Relaxed point defects in CdMg15O16 (R-3m)

Each is one defect in a periodic cell, named by the atoms that it adds and removes. Nearby atoms may have rearranged, and its site needn't be the most stable one. Unless it was free, the lattice is the bulk crystal's, which may come from another functional.

Cd in place of one O atom (Cd17Mg240O255, charge +1, atomic moments summing to 0.7 μB), loosely relaxed in r2SCAN:
512
Lattice="-11.9671 0 0 -5.9835 -10.3638 0 -5.9835 3.4546 39.3105" pbc="T T T"
Cd -7.456 -7.722 0.004
Cd -4.511 -7.722 0.004
Cd -11.968 -5.178 -0.001
Cd -8.905 -5.163 0.018
Cd -3.064 -5.164 0.019
Cd -10.466 -2.592 0.005
Cd -1.501 -2.592 0.005
Cd -5.981 -4.205 1.439
O -14.975 -8.602 1.551
O -11.966 -8.628 1.554
O -8.958 -8.602 1.552
O -5.983 -8.582 1.558
O -13.469 -6.026 1.566
O -10.464 -6.025 1.566
O -11.967 -3.432 1.566
O -8.977 -3.446 1.609
O -2.99 -3.447 1.608
O -7.47 -0.869 1.559
O -4.496 -0.872 1.556
O -10.472 -0.841 1.552
O -1.494 -0.842 1.552
O -7.511 -5.937 1.749
O -4.453 -5.936 1.756
Mg -16.456 -9.475 2.727
Mg -13.468 -9.478 2.719
Mg -10.464 -9.479 2.72
Mg -7.476 -9.476 2.727
Mg -11.966 -6.904 2.728
Mg -13.404 -4.308 2.742
Mg -10.528 -4.308 2.742
Mg -11.966 -1.701 2.727
Mg -8.987 -1.696 2.721
Mg -2.978 -1.697 2.721
Mg -14.929 -6.914 2.765
Mg -9.003 -6.914 2.765
Mg -5.982 -6.888 2.778
Mg -5.983 -1.625 2.791
Mg -7.787 -4.324 3.037
Mg -4.18 -4.326 3.035
O -13.454 -7.774 3.95
O -10.477 -7.774 3.95
O -11.966 0.023 3.937
O -8.974 0.015 3.938
O -2.991 0.015 3.938
O -16.45 -7.756 3.975
O -7.482 -7.755 3.974
O -11.966 -5.174 3.959
O -5.984 -5.11 3.968
O -13.458 -2.577 3.958
O -10.474 -2.577 3.959
O -7.496 -2.573 3.972
O -4.471 -2.574 3.97
O -5.982 0.015 3.954
O -14.852 -5.198 4.073
O -9.081 -5.199 4.072
Mg -17.949 -8.631 5.177
Mg -14.953 -8.633 5.177
Mg -11.965 -8.635 5.167
Mg -8.978 -8.633 5.176
Mg -16.434 -6.066 5.237
Mg -13.43 -6.051 5.206
Mg -10.502 -6.051 5.207
Mg -7.499 -6.065 5.237
Mg -11.966 -3.438 5.187
Mg -5.983 -3.431 5.204
Mg -13.455 -0.843 5.167
Mg -10.476 -0.843 5.167
Mg -7.491 -0.842 5.185
Mg -4.474 -0.843 5.185
Mg -14.894 -3.422 5.261
Mg -9.038 -3.421 5.261
O -16.454 -9.492 6.373
O -13.462 -9.496 6.373
O -10.47 -9.496 6.372
O -7.478 -9.492 6.373
O -14.95 -6.913 6.396
O -11.967 -6.91 6.384
O -8.982 -6.913 6.396
O -5.982 -6.897 6.381
O -13.442 -4.302 6.41
O -10.49 -4.302 6.409
O -7.489 -4.308 6.382
O -4.476 -4.308 6.381
O -11.966 -1.711 6.375
O -8.982 -1.711 6.384
O -5.982 -1.718 6.372
O -2.983 -1.711 6.384
Mg -16.45 -7.775 7.61
Mg -13.462 -7.774 7.606
Mg -10.47 -7.774 7.605
Mg -7.482 -7.775 7.61
Mg -14.949 -5.179 7.618
Mg -11.966 -5.169 7.62
Mg -8.984 -5.179 7.618
Mg -5.983 -5.173 7.612
Mg -13.45 -2.575 7.621
Mg -10.483 -2.574 7.621
Mg -7.48 -2.58 7.61
Mg -4.486 -2.581 7.61
Mg -11.966 0.008 7.597
Mg -8.977 0.007 7.602
Mg -5.983 0.005 7.598
Mg -2.988 0.007 7.602
O -17.95 -8.632 8.792
O -14.959 -8.636 8.797
O -11.967 -8.634 8.792
O -8.975 -8.636 8.796
O -16.454 -6.041 8.795
O -13.46 -6.042 8.801
O -10.473 -6.042 8.801
O -7.48 -6.041 8.794
O -14.958 -3.447 8.798
O -11.967 -3.442 8.81
O -8.976 -3.446 8.797
O -5.983 -3.448 8.792
O -13.461 -0.856 8.797
O -10.472 -0.855 8.797
O -7.479 -0.859 8.792
O -4.488 -0.859 8.792
Mg -17.951 -6.906 10.018
Mg -14.957 -6.907 10.02
Mg -11.967 -6.907 10.02
Mg -8.976 -6.907 10.019
Mg -16.454 -4.314 10.019
Mg -13.462 -4.313 10.024
Mg -10.472 -4.313 10.024
Mg -7.48 -4.314 10.019
Mg -14.959 -1.722 10.02
Mg -11.967 -1.72 10.025
Mg -8.975 -1.722 10.02
Mg -5.984 -1.722 10.018
Mg -13.463 0.866 10.019
Mg -10.471 0.866 10.019
Mg -7.479 0.866 10.017
Mg -4.488 0.866 10.017
O -16.454 -7.77 11.207
O -13.462 -7.771 11.208
O -10.471 -7.771 11.208
O -7.479 -7.77 11.207
O -14.958 -5.179 11.209
O -11.966 -5.179 11.212
O -8.975 -5.179 11.208
O -5.983 -5.179 11.206
O -13.464 -2.586 11.212
O -10.469 -2.587 11.212
O -7.478 -2.588 11.207
O -4.488 -2.588 11.208
O -11.967 0.003 11.21
O -8.974 0.002 11.208
O -5.983 0.002 11.207
O -2.992 0.002 11.208
Mg -17.949 -8.635 12.428
Mg -14.957 -8.636 12.428
Mg -11.966 -8.636 12.428
Mg -8.974 -8.636 12.427
Mg -16.453 -6.044 12.427
Mg -13.461 -6.044 12.429
Mg -10.47 -6.044 12.429
Mg -7.478 -6.044 12.427
Mg -14.958 -3.453 12.429
Mg -11.966 -3.452 12.431
Mg -8.973 -3.453 12.429
Mg -5.982 -3.453 12.428
Mg -13.463 -0.862 12.43
Mg -10.469 -0.862 12.43
Mg -7.477 -0.862 12.428
Mg -4.487 -0.862 12.428
O -17.949 -6.909 13.619
O -14.957 -6.909 13.619
O -11.965 -6.909 13.62
O -8.973 -6.909 13.619
O -16.453 -4.318 13.62
O -13.461 -4.318 13.621
O -10.469 -4.318 13.621
O -7.477 -4.318 13.619
O -14.958 -1.727 13.621
O -11.965 -1.727 13.621
O -8.973 -1.727 13.621
O -5.981 -1.727 13.62
O -13.461 0.864 13.62
O -10.469 0.864 13.62
O -7.477 0.864 13.62
O -4.486 0.864 13.62
Mg -19.445 -7.773 14.837
Mg -16.453 -7.773 14.837
Mg -13.461 -7.773 14.837
Mg -10.469 -7.773 14.837
Mg -17.949 -5.182 14.837
Mg -14.957 -5.182 14.837
Mg -11.965 -5.182 14.838
Mg -8.974 -5.182 14.837
Mg -16.453 -2.591 14.837
Mg -13.461 -2.591 14.838
Mg -10.469 -2.591 14.838
Mg -7.477 -2.591 14.837
Mg -14.957 0 14.837
Mg -11.965 0 14.837
Mg -8.973 0 14.837
Mg -5.982 0 14.837
O -17.95 -8.636 16.033
O -14.958 -8.637 16.033
O -11.966 -8.637 16.034
O -8.974 -8.637 16.033
O -16.454 -6.046 16.033
O -13.462 -6.046 16.034
O -10.47 -6.046 16.034
O -7.479 -6.046 16.033
O -14.958 -3.455 16.034
O -11.966 -3.455 16.034
O -8.974 -3.455 16.034
O -5.983 -3.455 16.034
O -13.462 -0.864 16.034
O -10.47 -0.864 16.034
O -7.478 -0.864 16.034
O -4.487 -0.864 16.034
Mg -17.95 -6.91 17.248
Mg -14.958 -6.91 17.248
Mg -11.967 -6.91 17.249
Mg -8.975 -6.91 17.248
Mg -16.454 -4.319 17.248
Mg -13.462 -4.319 17.249
Mg -10.471 -4.319 17.249
Mg -7.479 -4.319 17.249
Mg -14.959 -1.728 17.249
Mg -11.967 -1.728 17.249
Mg -8.975 -1.728 17.249
Mg -5.983 -1.728 17.249
Mg -13.463 0.863 17.248
Mg -10.471 0.863 17.248
Mg -7.479 0.863 17.248
Mg -4.487 0.863 17.248
O -19.446 -7.774 18.448
O -16.454 -7.774 18.448
O -13.462 -7.774 18.449
O -10.471 -7.774 18.449
O -17.95 -5.183 18.448
O -14.958 -5.183 18.449
O -11.967 -5.183 18.449
O -8.975 -5.183 18.449
O -16.454 -2.592 18.449
O -13.462 -2.592 18.449
O -10.471 -2.592 18.449
O -7.479 -2.592 18.449
O -14.958 -0.001 18.449
O -11.967 -0.001 18.449
O -8.975 -0.001 18.449
O -5.983 -0.001 18.449
Mg -19.446 -6.047 19.659
Mg -16.454 -6.047 19.659
Mg -13.462 -6.047 19.659
Mg -10.471 -6.047 19.659
Mg -17.95 -3.456 19.659
Mg -14.958 -3.456 19.659
Mg -11.967 -3.456 19.659
Mg -8.975 -3.456 19.659
Mg -16.454 -0.865 19.659
Mg -13.462 -0.865 19.659
Mg -10.471 -0.865 19.659
Mg -7.479 -0.865 19.659
Mg -14.958 1.726 19.659
Mg -11.967 1.726 19.659
Mg -8.975 1.726 19.659
Mg -5.983 1.726 19.659
O -17.95 -6.911 20.863
O -14.958 -6.911 20.864
O -11.966 -6.911 20.864
O -8.975 -6.911 20.863
O -16.454 -4.32 20.863
O -13.462 -4.32 20.864
O -10.47 -4.32 20.863
O -7.479 -4.32 20.863
O -14.958 -1.729 20.864
O -11.966 -1.729 20.864
O -8.974 -1.729 20.863
O -5.983 -1.729 20.864
O -13.462 0.862 20.864
O -10.47 0.862 20.864
O -7.479 0.862 20.864
O -4.487 0.862 20.864
Mg -19.445 -7.775 22.07
Mg -16.454 -7.775 22.07
Mg -13.462 -7.775 22.07
Mg -10.47 -7.775 22.07
Mg -17.949 -5.184 22.07
Mg -14.958 -5.184 22.07
Mg -11.966 -5.184 22.07
Mg -8.974 -5.184 22.07
Mg -16.454 -2.593 22.07
Mg -13.462 -2.593 22.07
Mg -10.47 -2.593 22.07
Mg -7.478 -2.593 22.07
Mg -14.958 -0.002 22.07
Mg -11.966 -0.002 22.07
Mg -8.974 -0.002 22.07
Mg -5.982 -0.002 22.07
O -19.446 -6.048 23.278
O -16.454 -6.048 23.279
O -13.462 -6.048 23.279
O -10.471 -6.048 23.279
O -17.95 -3.457 23.278
O -14.958 -3.457 23.279
O -11.967 -3.457 23.279
O -8.975 -3.457 23.279
O -16.454 -0.866 23.279
O -13.463 -0.866 23.279
O -10.471 -0.866 23.279
O -7.479 -0.866 23.279
O -14.958 1.725 23.279
O -11.967 1.725 23.279
O -8.975 1.725 23.279
O -5.983 1.725 23.279
Mg -17.951 -6.911 24.482
Mg -14.959 -6.911 24.482
Mg -11.967 -6.911 24.482
Mg -8.976 -6.911 24.482
Mg -16.455 -4.32 24.482
Mg -13.463 -4.32 24.482
Mg -10.472 -4.32 24.482
Mg -7.48 -4.32 24.482
Mg -14.96 -1.729 24.482
Mg -11.967 -1.729 24.482
Mg -8.976 -1.729 24.482
Mg -5.984 -1.729 24.482
Mg -13.464 0.861 24.482
Mg -10.472 0.861 24.482
Mg -7.48 0.862 24.483
Mg -4.488 0.862 24.483
O -19.448 -7.775 25.692
O -16.456 -7.775 25.692
O -13.464 -7.775 25.694
O -10.473 -7.775 25.694
O -17.952 -5.184 25.692
O -14.96 -5.184 25.693
O -11.969 -5.184 25.693
O -8.977 -5.184 25.692
O -16.457 -2.593 25.693
O -13.465 -2.593 25.693
O -10.473 -2.593 25.693
O -7.481 -2.593 25.693
O -14.961 -0.002 25.694
O -11.969 -0.003 25.693
O -8.977 -0.002 25.693
O -5.985 -0.002 25.694
Mg -19.448 -6.049 26.89
Mg -16.456 -6.049 26.89
Mg -13.464 -6.049 26.892
Mg -10.472 -6.049 26.892
Mg -17.952 -3.458 26.891
Mg -14.961 -3.458 26.891
Mg -11.968 -3.458 26.892
Mg -8.976 -3.458 26.892
Mg -16.456 -0.867 26.893
Mg -13.465 -0.867 26.892
Mg -10.472 -0.867 26.892
Mg -7.481 -0.867 26.893
Mg -14.96 1.724 26.892
Mg -11.969 1.724 26.891
Mg -8.977 1.724 26.892
Mg -5.985 1.724 26.893
O -20.943 -6.913 28.105
O -17.951 -6.913 28.102
O -14.96 -6.913 28.104
O -11.968 -6.914 28.106
O -19.447 -4.322 28.103
O -16.456 -4.322 28.103
O -13.464 -4.323 28.105
O -10.472 -4.323 28.105
O -17.951 -1.731 28.105
O -14.96 -1.731 28.105
O -11.968 -1.731 28.105
O -8.975 -1.731 28.106
O -16.456 0.86 28.107
O -13.464 0.86 28.105
O -10.472 0.86 28.105
O -7.48 0.86 28.107
Mg -19.446 -7.777 29.3
Mg -16.456 -7.777 29.3
Mg -13.464 -7.778 29.303
Mg -10.471 -7.778 29.303
Mg -17.951 -5.187 29.298
Mg -14.96 -5.187 29.3
Mg -11.967 -5.188 29.301
Mg -8.974 -5.187 29.3
Mg -16.456 -2.596 29.301
Mg -13.464 -2.596 29.3
Mg -10.47 -2.596 29.301
Mg -7.479 -2.596 29.301
Mg -14.959 -0.004 29.302
Mg -11.967 -0.004 29.3
Mg -8.975 -0.004 29.302
Mg -5.984 -0.005 29.304
O -13.465 -6.052 30.517
O -10.47 -6.052 30.518
O -19.444 -6.05 30.515
O -16.458 -6.05 30.514
O -17.951 -3.461 30.516
O -14.962 -3.46 30.516
O -11.968 -3.462 30.515
O -8.973 -3.46 30.516
O -16.457 -0.869 30.52
O -13.465 -0.868 30.515
O -10.47 -0.868 30.516
O -7.478 -0.869 30.52
O -14.959 1.723 30.519
O -11.967 1.725 30.516
O -8.976 1.724 30.518
O -5.984 1.722 30.523
Mg -20.938 -6.913 31.712
Mg -17.951 -6.909 31.713
Mg -14.965 -6.913 31.711
Mg -11.968 -6.916 31.715
Mg -19.441 -4.326 31.712
Mg -16.462 -4.325 31.711
Mg -13.467 -4.326 31.707
Mg -10.468 -4.327 31.707
Mg -17.951 -1.736 31.716
Mg -14.963 -1.733 31.71
Mg -11.968 -1.733 31.706
Mg -8.972 -1.733 31.71
Mg -16.456 0.859 31.718
Mg -13.464 0.862 31.709
Mg -10.471 0.862 31.709
Mg -7.48 0.859 31.718
O -20.931 -5.194 32.925
O -17.952 -5.184 32.941
O -14.972 -5.194 32.925
O -11.968 -5.198 32.925
O -19.438 -2.6 32.933
O -16.465 -2.6 32.933
O -13.47 -2.6 32.92
O -10.466 -2.6 32.919
O -17.951 -0.007 32.943
O -14.965 -0.004 32.931
O -11.967 0 32.919
O -8.97 -0.004 32.93
O -16.454 2.583 32.94
O -13.464 2.593 32.931
O -10.472 2.594 32.93
O -7.482 2.583 32.939
Mg -13.478 -6.06 34.119
Mg -10.459 -6.06 34.119
Mg -19.444 -6.047 34.138
Mg -16.46 -6.047 34.137
Mg -17.952 -3.46 34.148
Mg -14.981 -3.475 34.106
Mg -11.968 -3.477 34.097
Mg -8.954 -3.475 34.105
Mg -16.464 -0.875 34.132
Mg -13.469 -0.865 34.101
Mg -10.465 -0.864 34.1
Mg -7.472 -0.875 34.131
Mg -14.96 1.726 34.128
Mg -11.967 1.738 34.11
Mg -8.976 1.727 34.127
Mg -5.985 1.717 34.142
O -13.495 -4.355 35.298
O -10.441 -4.355 35.298
O -14.987 -1.744 35.322
O -11.968 -1.735 35.298
O -8.948 -1.743 35.32
O -13.471 0.878 35.32
O -10.464 0.879 35.319
O -20.944 -6.918 35.367
O -17.952 -6.9 35.357
O -14.959 -6.917 35.367
O -11.968 -6.937 35.36
O -19.446 -4.323 35.375
O -16.458 -4.322 35.376
O -17.952 -1.729 35.381
O -16.461 0.857 35.369
O -7.475 0.857 35.369
Mg -13.517 -2.636 36.419
Mg -10.418 -2.636 36.418
Mg -11.968 -5.265 36.5
Mg -14.987 0.002 36.524
Mg -11.967 0.037 36.458
Mg -8.948 0.002 36.522
Mg -13.465 2.602 36.547
Mg -10.47 2.602 36.546
Mg -20.946 -5.193 36.571
Mg -17.952 -5.181 36.578
Mg -14.957 -5.192 36.571
Mg -19.446 -2.592 36.581
Mg -16.458 -2.592 36.581
Mg -17.952 -0.008 36.589
Mg -16.453 2.578 36.579
Mg -7.484 2.579 36.579
O -11.968 -3.598 37.447
O -13.523 -0.84 37.573
O -10.41 -0.838 37.568
O -11.967 1.746 37.687
O -22.435 -6.05 37.761
O -19.449 -6.043 37.762
O -16.453 -6.043 37.762
O -13.467 -6.049 37.762
O -17.952 -3.456 37.76
O -20.97 -3.449 37.755
O -14.933 -3.448 37.757
O -19.46 -0.87 37.779
O -16.442 -0.869 37.779
O -17.951 1.719 37.764
O -14.957 1.726 37.751
O -8.978 1.726 37.751
Cd -11.963 -1.921 38.617
Cd -13.461 0.879 39.207
Cd -10.474 0.877 39.205
Cd -20.946 -6.889 39.306
Cd -17.951 -6.901 39.299
Cd -14.956 -6.889 39.306
Cd -11.967 -6.896 39.296
Cd -19.453 -4.296 39.303
Cd -16.449 -4.296 39.304
